Relaxed structures: Fm-3m ScAs(100) on P212121 BaSiO3(001)

8 cells of ScAs(100) on 5 of BaSiO3(001), with [001] along [010]; the film is strained by +4.4% and +1.9% in the plane and −1.1% along its normal. The learned potential PET-MAD placed the film on the substrate, for up to three pairs of terminations. DFT then relaxed up to 6 Å on each side of the interface, with the rest of the substrate held and the rest of the film rigid, and the same atoms of each slab alone.

The interface (40 As, 30 Ba, 90 O, 40 Sc and 30 Si atoms), relaxed in r2SCAN+rVV10:
230
Lattice="0 5.5765 0 -22.8471 0 0 0 0 43.2" pbc="T T F"
O -19.374 2.272 6.678
O -14.805 2.272 6.678
O -10.235 2.272 6.678
O -5.666 2.272 6.678
O -1.097 2.272 6.678
Ba -21.589 3.793 6.968
Ba -17.02 3.793 6.968
Ba -12.45 3.793 6.968
Ba -7.881 3.793 6.968
Ba -3.311 3.793 6.968
O -19.38 5.154 7.465
O -14.811 5.154 7.465
O -10.241 5.154 7.465
O -5.672 5.154 7.465
O -1.102 5.154 7.465
Si -19.076 1.128 7.734
Si -14.507 1.128 7.734
Si -9.937 1.128 7.734
Si -5.368 1.128 7.734
Si -0.798 1.128 7.734
O -22.007 1.173 8.115
O -17.437 1.173 8.115
O -12.868 1.173 8.115
O -8.299 1.173 8.115
O -3.729 1.173 8.115
O -19.721 1.515 9.244
O -15.151 1.515 9.244
O -10.582 1.515 9.244
O -6.013 1.515 9.244
O -1.443 1.515 9.244
Si -21.345 1.656 9.562
Si -16.775 1.656 9.562
Si -12.206 1.656 9.562
Si -7.636 1.656 9.562
Si -3.067 1.656 9.562
O -21.642 3.227 9.752
O -17.072 3.227 9.752
O -12.503 3.227 9.752
O -7.934 3.227 9.752
O -3.364 3.227 9.752
Ba -19.302 4.535 10.418
Ba -14.733 4.535 10.418
Ba -10.164 4.535 10.418
Ba -5.594 4.535 10.418
Ba -1.025 4.535 10.418
O -21.688 0.664 10.767
O -17.119 0.664 10.767
O -12.549 0.664 10.767
O -7.98 0.664 10.767
O -3.41 0.664 10.767
O -19.436 3.43 12.802
O -14.866 3.43 12.802
O -10.297 3.43 12.802
O -5.727 3.43 12.802
O -1.158 3.43 12.802
Ba -21.793 1.756 13.125
Ba -17.224 1.756 13.125
Ba -12.654 1.756 13.125
Ba -8.085 1.756 13.125
Ba -3.515 1.756 13.125
O -19.449 0.448 13.712
O -14.879 0.448 13.712
O -10.31 0.448 13.712
O -5.74 0.448 13.712
O -1.171 0.448 13.712
Si -19.749 4.471 13.975
Si -15.179 4.471 13.975
Si -10.61 4.471 13.975
Si -6.04 4.471 13.975
Si -1.471 4.471 13.975
O -21.371 4.358 14.344
O -16.802 4.358 14.344
O -12.232 4.358 14.344
O -7.663 4.358 14.344
O -3.093 4.358 14.344
O -19.086 4.007 15.433
O -14.517 4.007 15.433
O -9.948 4.007 15.433
O -5.378 4.007 15.433
O -0.809 4.007 15.433
Si -22.034 3.893 15.802
Si -17.464 3.893 15.802
Si -12.895 3.893 15.802
Si -8.325 3.893 15.802
Si -3.756 3.893 15.802
O -21.733 2.341 16.066
O -17.164 2.341 16.066
O -12.595 2.341 16.066
O -8.025 2.341 16.066
O -3.456 2.341 16.066
Ba -19.508 1.032 16.653
Ba -14.939 1.032 16.653
Ba -10.37 1.032 16.653
Ba -5.8 1.032 16.653
Ba -1.231 1.032 16.653
O -21.72 4.935 16.976
O -17.151 4.935 16.976
O -12.582 4.935 16.976
O -8.012 4.935 16.976
O -3.443 4.935 16.976
O -10.271 2.349 18.903
O -5.7 2.286 18.898
O -19.334 2.03 19.134
O -1.228 2.028 19.138
O -13.759 1.648 19.156
Ba -21.77 3.651 19.292
Ba -3.458 3.786 19.299
Ba -12.43 3.929 19.315
Ba -7.969 3.951 19.316
Ba -17.214 3.801 19.413
O -5.868 5.276 19.661
O -19.58 4.983 19.811
O -1.241 4.964 19.828
Si -5.513 1.198 20.059
O -14.924 4.992 20.075
O -10.302 5.476 20.101
Si -0.981 0.906 20.248
Si -19.194 0.897 20.253
Si -10.228 1.487 20.258
Si -14.318 0.868 20.426
O -3.937 1.112 20.559
O -22.22 0.897 20.683
O -17.625 0.707 20.785
O -8.853 2.034 21.03
O -15.385 1.849 21.215
O -11.382 2.167 21.266
O -6.288 1.824 21.385
O -13.221 0.501 21.673
O -1.704 1.193 21.738
O -19.915 1.286 21.698
Si -16.836 1.551 21.987
Si -3.312 1.574 22.039
O -21.778 3.088 22.032
Si -21.522 1.507 22.061
Si -7.733 1.468 22.127
O -17.44 3.031 22.07
O -3.368 3.175 22.056
O -7.89 5.468 22.135
Si -12.195 1.469 22.576
Ba -9.952 4.066 22.679
Ba -14.971 4.172 22.722
Ba -5.67 4.249 22.7
Ba -19.543 4.331 22.767
Ba -1.086 4.321 22.765
O -3.972 0.711 23.226
O -21.841 0.568 23.324
O -16.604 0.632 23.279
O -12.914 2.691 23.343
O -11.089 0.662 23.42
O -7.776 2.523 23.356
Sc -4.403 0.574 25.432
As -7.596 0.099 25.503
As -13.479 0.215 25.546
Sc -21.822 0.547 25.487
Sc -16.341 0.541 25.468
Sc -7.681 2.839 25.509
Sc -13.209 2.991 25.541
As -21.831 3.297 25.523
As -19.076 0.427 25.618
Sc -10.634 0.431 25.557
As -1.726 0.429 25.634
As -16.278 3.261 25.562
As -4.553 3.274 25.561
As -10.465 3.17 25.678
Sc -19.012 3.179 25.926
Sc -1.81 3.194 25.927
Sc -7.577 0.298 28.236
Sc -13.348 0.334 28.274
As -21.855 0.424 28.315
As -16.193 0.402 28.29
As -10.478 0.355 28.296
As -4.703 0.397 28.253
As -13.32 3.115 28.285
Sc -10.455 3.133 28.339
As -7.577 3.077 28.274
Sc -21.854 3.209 28.339
Sc -16.108 3.18 28.309
Sc -4.784 3.172 28.294
Sc -19.02 0.397 28.355
Sc -1.851 0.398 28.36
As -19.019 3.184 28.417
As -1.848 3.185 28.418
Sc -21.87 0.373 31.026
As -19.014 0.373 31.026
Sc -16.159 0.373 31.026
As -13.303 0.373 31.026
Sc -10.447 0.373 31.026
As -7.591 0.373 31.026
Sc -4.735 0.373 31.026
As -1.879 0.373 31.026
As -21.87 3.161 31.026
Sc -19.014 3.161 31.026
As -16.159 3.161 31.026
Sc -13.303 3.161 31.026
As -10.447 3.161 31.026
Sc -7.591 3.161 31.026
As -4.735 3.161 31.026
Sc -1.879 3.161 31.026
As -21.873 0.374 33.712
Sc -19.012 0.376 33.74
As -16.162 0.374 33.712
Sc -13.3 0.376 33.74
As -10.45 0.374 33.712
Sc -7.588 0.376 33.74
As -4.738 0.374 33.712
Sc -1.877 0.376 33.74
Sc -21.868 3.164 33.74
As -19.017 3.163 33.712
Sc -16.156 3.164 33.74
As -13.306 3.163 33.712
Sc -10.444 3.164 33.74
As -7.594 3.163 33.712
Sc -4.733 3.164 33.74
As -1.882 3.163 33.712
Sc -21.873 0.379 36.32
Sc -16.161 0.379 36.32
Sc -10.45 0.379 36.32
Sc -4.738 0.379 36.32
Sc -19.017 3.168 36.32
Sc -13.305 3.168 36.32
Sc -7.594 3.168 36.32
Sc -1.882 3.168 36.32
As -19.015 0.377 36.493
As -13.303 0.377 36.493
As -7.591 0.377 36.493
As -1.879 0.377 36.493
As -21.871 3.165 36.493
As -16.159 3.165 36.493
As -10.447 3.165 36.493
As -4.735 3.165 36.493

The strained slab of Fm-3m ScAs(100) alone (40 As and 40 Sc atoms), relaxed in r2SCAN+rVV10:
80
Lattice="0 5.5765 0 -22.8471 0 0 0 0 24" pbc="T T F"
As -19.023 0.378 6.534
As -13.312 0.378 6.535
As -7.597 0.377 6.535
As -1.887 0.378 6.534
As -21.878 3.166 6.535
As -16.167 3.166 6.534
As -10.456 3.166 6.534
As -4.743 3.166 6.535
Sc -21.882 0.381 6.706
Sc -16.167 0.38 6.707
Sc -10.463 0.379 6.707
Sc -4.748 0.38 6.707
Sc -19.024 3.171 6.706
Sc -13.314 3.171 6.708
Sc -7.597 3.17 6.707
Sc -1.889 3.169 6.707
As -21.88 0.376 9.316
Sc -19.023 0.376 9.282
As -16.169 0.376 9.315
Sc -13.311 0.376 9.284
As -10.457 0.376 9.314
Sc -7.599 0.374 9.282
As -4.744 0.376 9.315
Sc -1.888 0.375 9.283
Sc -21.88 3.164 9.284
As -19.023 3.164 9.315
Sc -16.17 3.165 9.283
As -13.313 3.164 9.315
Sc -10.458 3.164 9.283
As -7.601 3.164 9.315
Sc -4.744 3.163 9.284
As -1.888 3.164 9.315
Sc -21.876 0.374 12
As -19.02 0.374 12
Sc -16.165 0.374 12
As -13.309 0.374 12
Sc -10.453 0.374 12
As -7.597 0.374 12
Sc -4.741 0.374 12
As -1.885 0.374 12
As -21.876 3.163 12
Sc -19.02 3.163 12
As -16.165 3.163 12
Sc -13.309 3.163 12
As -10.453 3.163 12
Sc -7.597 3.163 12
As -4.741 3.163 12
Sc -1.885 3.163 12
As -21.879 0.376 14.685
Sc -19.018 0.378 14.714
As -16.168 0.376 14.685
Sc -13.306 0.378 14.714
As -10.456 0.376 14.685
Sc -7.595 0.378 14.714
As -4.744 0.376 14.685
Sc -1.883 0.378 14.714
Sc -21.874 3.166 14.714
As -19.024 3.164 14.685
Sc -16.162 3.166 14.714
As -13.312 3.164 14.685
Sc -10.45 3.166 14.714
As -7.6 3.164 14.685
Sc -4.739 3.166 14.714
As -1.888 3.164 14.685
Sc -21.879 0.381 17.294
Sc -16.167 0.381 17.294
Sc -10.456 0.381 17.294
Sc -4.744 0.381 17.294
Sc -19.023 3.17 17.294
Sc -13.312 3.17 17.294
Sc -7.6 3.17 17.294
Sc -1.888 3.17 17.294
As -19.021 0.378 17.466
As -13.309 0.378 17.466
As -7.597 0.378 17.466
As -1.886 0.378 17.466
As -21.877 3.167 17.466
As -16.165 3.167 17.466
As -10.453 3.167 17.466
As -4.742 3.167 17.466
